Relaxed structures: P63/mmc LiO(0001) on P63/mmc BaNiO3(10-10)

6 cells of LiO(0001) on 2 of BaNiO3(10-10), with [01-10] along [1-210]; the film is strained by +4.6% and +2.4% in the plane and −0.3% along its normal. The learned potential PET-MAD placed the film on the substrate, for up to three pairs of terminations. DFT then relaxed up to 6 Å on each side of the interface, with the rest of the substrate held and the rest of the film rigid, and the same atoms of each slab alone.

The interface (20 Ba, 60 Li, 20 Ni and 120 O atoms), relaxed in r2SCAN+rVV10:
220
Lattice="0 5.6156 0 -9.5271 0 0 0 0 56" pbc="T T F"
O -5.953 0.001 7.103
O -1.189 0.001 7.103
Ba -5.957 2.812 7.112
Ba -1.194 2.812 7.112
O -8.333 1.274 7.832
O -3.569 1.274 7.832
O -8.333 4.341 7.834
O -3.57 4.341 7.834
Ni -9.518 0.002 8.514
Ni -7.149 0.001 8.515
Ni -4.755 0.002 8.514
Ni -2.386 0.001 8.515
O -5.951 1.259 9.246
O -1.187 1.259 9.246
O -5.951 4.358 9.245
O -1.188 4.358 9.245
O -8.332 0.002 9.982
O -3.568 0.002 9.982
Ba -8.339 2.808 10.223
Ba -3.576 2.808 10.223
Ba -5.954 0 11.819
Ba -1.191 0 11.819
O -5.954 2.808 11.998
O -1.191 2.808 11.998
O -8.336 1.559 12.719
O -3.573 1.559 12.719
O -8.336 4.057 12.719
O -3.573 4.057 12.719
Ni -7.145 2.808 13.44
Ni -4.763 2.808 13.44
Ni -2.382 2.808 13.44
Ni 0 2.808 13.44
O -5.954 1.559 14.161
O -1.191 1.559 14.161
O -5.954 4.057 14.161
O -1.191 4.057 14.161
O -8.336 2.808 14.882
O -3.573 2.808 14.882
Ba -8.336 0 15.061
Ba -3.573 0 15.061
Ba -5.954 2.808 16.682
Ba -1.191 2.808 16.682
O -5.954 0 16.861
O -1.191 0 16.861
O -8.336 1.249 17.582
O -3.573 1.249 17.582
O -8.336 4.367 17.582
O -3.573 4.367 17.582
Ni -7.145 0 18.303
Ni -4.763 0 18.303
Ni -2.382 0 18.303
Ni 0 0 18.303
O -5.954 1.249 19.024
O -1.191 1.249 19.024
O -5.954 4.367 19.024
O -1.191 4.367 19.024
O -8.336 0 19.745
O -3.573 0 19.745
Ba -8.336 2.808 19.924
Ba -3.573 2.808 19.924
Ba -5.954 0 21.545
Ba -1.191 0 21.545
O -5.954 2.808 21.724
O -1.191 2.808 21.724
O -8.336 1.559 22.445
O -3.573 1.559 22.445
O -8.336 4.057 22.445
O -3.573 4.057 22.445
Ni -7.145 2.808 23.166
Ni -4.763 2.808 23.166
Ni -2.382 2.808 23.166
Ni 0 2.808 23.166
O -5.954 1.559 23.887
O -1.191 1.559 23.887
O -5.954 4.057 23.887
O -1.191 4.057 23.887
O -8.336 2.808 24.608
O -3.573 2.808 24.608
Ba -8.311 0 24.795
Ba -3.561 5.615 24.777
Ba -5.91 2.808 26.423
Ba -1.184 2.807 26.402
O -5.894 0 26.596
O -1.114 5.612 26.599
O -3.499 1.24 27.289
O -8.271 1.25 27.322
O -8.269 4.378 27.319
O -3.501 4.363 27.292
Ni -9.466 0.004 28.043
Ni -7.068 0.004 28.046
Ni -4.691 5.611 28.012
Ni -2.318 5.611 28.014
O -5.862 1.225 28.783
O -1.141 1.229 28.781
O -5.867 4.388 28.78
O -1.138 4.384 28.787
O -8.268 0.012 29.432
O -3.504 5.61 29.439
Ba -8.365 2.825 29.611
Ba -3.493 2.772 29.68
Li -5.282 5.607 30.549
Li -1.632 5.574 30.563
Li -8.159 5.529 31.215
O -4.984 1.685 31.738
O -1.815 1.676 31.701
O -6.607 4.591 31.739
O -0.189 4.579 31.731
O -3.389 4.519 31.784
O -8.169 1.671 31.936
Li -3.403 0.744 32.422
Li -1.757 3.535 32.41
Li -5.037 3.556 32.431
Li -0.293 0.846 32.578
Li -6.511 0.867 32.597
Li -8.14 3.522 32.656
O -1.845 1.7 33.232
O -4.952 1.708 33.264
O -3.388 4.468 33.301
O -0.201 4.547 33.256
O -6.582 4.57 33.266
O -8.158 1.712 33.442
Li -3.392 2.629 34.32
Li -4.935 5.408 34.388
Li -1.851 5.395 34.382
Li -8.156 5.473 34.433
Li -6.534 2.621 34.477
Li -0.245 2.621 34.462
O -6.564 0.736 35.535
O -3.391 0.719 35.531
O -0.218 0.734 35.534
O -8.153 3.541 35.533
O -4.986 3.535 35.531
O -1.796 3.534 35.53
Li -8.154 1.673 36.291
Li -4.979 1.673 36.291
Li -1.803 1.673 36.291
Li -6.566 4.481 36.291
Li -3.391 4.481 36.291
Li -0.215 4.481 36.291
O -6.566 0.733 37.062
O -3.391 0.733 37.062
O -0.215 0.733 37.062
O -8.154 3.54 37.062
O -4.978 3.54 37.062
O -1.803 3.54 37.062
Li -6.566 2.615 38.176
Li -3.39 2.615 38.176
Li -0.215 2.615 38.176
Li -8.154 5.423 38.176
Li -4.978 5.423 38.176
Li -1.802 5.423 38.176
O -8.153 1.691 39.29
O -4.978 1.691 39.29
O -1.802 1.691 39.29
O -6.566 4.498 39.29
O -3.39 4.498 39.29
O -0.214 4.498 39.29
Li -6.566 0.75 40.062
Li -3.39 0.75 40.062
Li -0.215 0.75 40.062
Li -8.154 3.558 40.062
Li -4.978 3.558 40.062
Li -1.803 3.558 40.062
O -8.154 1.691 40.833
O -4.978 1.691 40.833
O -1.802 1.691 40.833
O -6.566 4.498 40.833
O -3.39 4.498 40.833
O -0.215 4.498 40.833
Li -6.566 2.615 41.947
Li -3.39 2.615 41.947
Li -0.214 2.615 41.947
Li -8.154 5.423 41.947
Li -4.978 5.423 41.947
Li -1.802 5.423 41.947
O -6.566 0.733 43.061
O -3.39 0.733 43.061
O -0.215 0.733 43.061
O -8.154 3.541 43.061
O -4.978 3.541 43.061
O -1.802 3.541 43.061
Li -8.154 1.673 43.833
Li -4.979 1.673 43.833
Li -1.803 1.673 43.833
Li -6.566 4.481 43.833
Li -3.391 4.481 43.833
Li -0.215 4.481 43.833
O -6.566 0.733 44.604
O -3.391 0.733 44.604
O -0.215 0.733 44.604
O -8.154 3.54 44.604
O -4.978 3.54 44.604
O -1.803 3.54 44.604
Li -6.569 2.614 45.728
Li -3.393 2.614 45.728
Li -0.217 2.614 45.728
Li -8.158 5.463 45.683
Li -4.982 5.463 45.683
Li -1.807 5.463 45.683
O -6.565 4.505 46.722
O -3.389 4.505 46.722
O -0.214 4.505 46.722
O -8.152 1.77 46.886
O -4.976 1.77 46.886
O -1.801 1.77 46.886
Li -8.152 3.698 47.473
Li -4.976 3.698 47.473
Li -1.801 3.698 47.473
Li -6.564 0.608 47.773
Li -3.388 0.608 47.773
Li -0.212 0.608 47.773
O -6.564 4.388 48.246
O -3.388 4.388 48.246
O -0.212 4.388 48.246
O -8.149 1.746 48.414
O -4.974 1.746 48.414
O -1.798 1.746 48.414
Li -6.564 2.659 48.911
Li -3.389 2.659 48.911
Li -0.213 2.659 48.911

The strained slab of P63/mmc LiO(0001) alone (60 Li and 60 O atoms), relaxed in r2SCAN+rVV10:
120
Lattice="0 5.6156 0 -9.5271 0 0 0 0 30.72" pbc="T T F"
Li -8.147 5.455 6.484
Li -4.972 5.455 6.484
Li -1.797 5.454 6.484
O -6.56 4.535 6.974
O -3.385 4.535 6.973
O -0.208 4.536 6.973
O -8.148 1.573 7.162
O -4.973 1.573 7.162
O -1.797 1.573 7.162
Li -8.15 3.398 7.633
Li -4.973 3.398 7.632
Li -1.798 3.399 7.634
Li -6.561 0.887 7.945
Li -3.385 0.887 7.944
Li -0.21 0.886 7.943
O -6.563 4.573 8.501
O -3.387 4.573 8.499
O -0.212 4.572 8.5
O -8.15 1.701 8.682
O -4.974 1.701 8.682
O -1.798 1.701 8.682
Li -6.564 2.665 9.727
Li -3.388 2.662 9.73
Li -0.212 2.663 9.728
Li -8.152 5.423 9.695
Li -4.976 5.422 9.696
Li -1.8 5.423 9.695
O -6.564 0.725 10.828
O -3.389 0.725 10.828
O -0.213 0.725 10.828
O -8.152 3.541 10.824
O -4.976 3.541 10.824
O -1.801 3.541 10.824
Li -8.153 1.669 11.585
Li -4.977 1.669 11.585
Li -1.801 1.669 11.585
Li -6.565 4.477 11.585
Li -3.389 4.477 11.585
Li -0.214 4.477 11.585
O -6.565 0.728 12.356
O -3.389 0.728 12.356
O -0.213 0.728 12.356
O -8.153 3.536 12.356
O -4.977 3.536 12.356
O -1.801 3.536 12.356
Li -6.565 2.611 13.47
Li -3.389 2.611 13.47
Li -0.213 2.611 13.47
Li -8.152 5.419 13.47
Li -4.977 5.419 13.47
Li -1.801 5.419 13.47
O -8.152 1.686 14.584
O -4.976 1.686 14.584
O -1.801 1.686 14.584
O -6.564 4.494 14.584
O -3.389 4.494 14.584
O -0.213 4.494 14.584
Li -6.565 0.746 15.355
Li -3.389 0.746 15.355
Li -0.213 0.746 15.355
Li -8.153 3.553 15.355
Li -4.977 3.553 15.355
Li -1.801 3.553 15.355
O -8.152 1.686 16.126
O -4.977 1.686 16.126
O -1.801 1.686 16.126
O -6.565 4.494 16.126
O -3.389 4.494 16.126
O -0.213 4.494 16.126
Li -6.564 2.611 17.241
Li -3.389 2.611 17.241
Li -0.213 2.611 17.241
Li -8.152 5.419 17.241
Li -4.977 5.419 17.241
Li -1.801 5.419 17.241
O -6.565 0.729 18.355
O -3.389 0.729 18.355
O -0.213 0.729 18.355
O -8.152 3.537 18.355
O -4.977 3.537 18.355
O -1.801 3.537 18.355
Li -8.153 1.669 19.126
Li -4.977 1.669 19.126
Li -1.801 1.669 19.126
Li -6.565 4.477 19.126
Li -3.389 4.477 19.126
Li -0.214 4.477 19.126
O -6.565 0.728 19.897
O -3.389 0.728 19.897
O -0.213 0.728 19.897
O -8.153 3.536 19.897
O -4.977 3.536 19.897
O -1.801 3.536 19.897
Li -6.567 2.61 21.021
Li -3.392 2.61 21.021
Li -0.216 2.61 21.021
Li -8.156 5.459 20.977
Li -4.981 5.459 20.977
Li -1.805 5.459 20.977
O -6.564 4.501 22.016
O -3.388 4.501 22.016
O -0.212 4.501 22.016
O -8.15 1.766 22.18
O -4.975 1.766 22.18
O -1.799 1.766 22.18
Li -8.15 3.694 22.766
Li -4.975 3.694 22.766
Li -1.799 3.694 22.766
Li -6.562 0.604 23.067
Li -3.386 0.604 23.067
Li -0.211 0.604 23.067
O -6.562 4.384 23.54
O -3.386 4.384 23.54
O -0.211 4.384 23.54
O -8.148 1.742 23.707
O -4.972 1.742 23.707
O -1.797 1.742 23.707
Li -6.563 2.655 24.205
Li -3.387 2.655 24.205
Li -0.211 2.655 24.205
